Relaxed point defects in LaPd (Pnma)

Each is one defect in a periodic cell, named by the atoms that it adds and removes. Nearby atoms may have rearranged, and its site needn't be the most stable one. Unless it was free, the lattice is the bulk crystal's, which may come from another functional.

One interstitial H atom (HLa8Pd8), relaxed in r2SCAN with the lattice free:
17
Lattice="0.0128 0.0001 -11.8731 0.0192 -4.5977 -17.8097 -7.5293 0.0002 -17.8015" pbc="T T T"
Pd -7.175 -3.452 -37.676
La -6.128 -3.452 -34.781
H -4.725 -3.452 -32.863
Pd -7.335 -3.452 -31.637
Pd -3.312 -3.452 -30.457
La -6.172 -3.452 -28.696
La -2.405 -3.452 -27.523
La -5.153 -1.003 -25.876
Pd -3.483 -3.452 -24.661
Pd -4.101 -1.105 -22.909
La -2.446 -3.452 -21.609
La -5.16 -1.304 -19.94
La -1.393 -1.131 -18.635
Pd -4.107 -1.202 -16.973
Pd -0.373 -1.175 -15.715
La -1.399 -1.176 -12.698
Pd -0.379 -1.132 -9.778
